Relaxed surfaces of LaNi2Si (R-3m)

Miller indices refer to the conventional cell with roughly a = 4.0 Å, c = 15.1 Å. A slab's termination, or an adsorbate's site, needn't be the most stable one. Unless it was free, the lattice is the bulk crystal's, which may come from another functional.

A (10-14) slab (4 La, 8 Ni and 4 Si atoms), relaxed in r2SCAN:
16
Lattice="3.9848 0 0 0 6.8311 0 0 0 24.359" pbc="T T F"
Ni 0 2.132 8.168
La 1.992 6.666 8.268
Si 1.992 3.262 8.445
Ni 0 4.463 8.859
Ni 1.992 4.578 10.342
La 0 2.176 10.866
Si 0 5.645 10.876
Ni 1.992 6.737 11.443
Ni 0 6.783 12.916
Si 1.992 1.044 13.483
La 1.992 4.513 13.493
Ni 0 2.111 14.017
Ni 1.992 2.226 15.5
Si 0 3.427 15.914
La 0 0.023 16.091
Ni 1.992 4.557 16.191

A (10-14) slab with O added as an adsorbate (8 La, 16 Ni, 1 O and 8 Si atoms), relaxed in r2SCAN with the first 16 atoms held:
33
Lattice="3.9848 6.8311 0 -3.9848 6.8311 0 0 0 24.359" pbc="T T F"
Ni 0 2.132 6.918
Ni 0 8.963 6.918
La -1.992 6.666 7.018
La 1.992 6.666 7.018
Si -1.992 10.093 7.195
Si 1.992 10.093 7.195
Ni 0 4.463 7.609
Ni 0 11.294 7.609
Ni -1.992 4.578 9.092
Ni 1.992 4.578 9.092
La 0 2.176 9.616
Si 0 5.645 9.626
La 0 9.007 9.616
Si 0 12.476 9.626
Ni -1.992 6.737 10.193
Ni 1.992 6.737 10.193
Ni -0.003 6.793 11.666
Ni 0.003 13.624 11.666
La -1.992 4.529 12.235
Si -1.992 7.872 12.236
Si 1.992 7.893 12.236
La 1.992 4.56 12.286
Ni -0.002 2.117 12.759
Ni 0.002 8.948 12.759
Ni -1.992 9.137 14.181
Ni 1.992 9.175 14.182
Si 0.009 3.462 14.634
Si -0.009 10.293 14.634
La 0.052 0.093 15.005
Ni 1.992 4.583 14.988
La -0.052 6.925 15.006
Ni -1.992 4.457 15.193
O -1.992 6.211 15.81
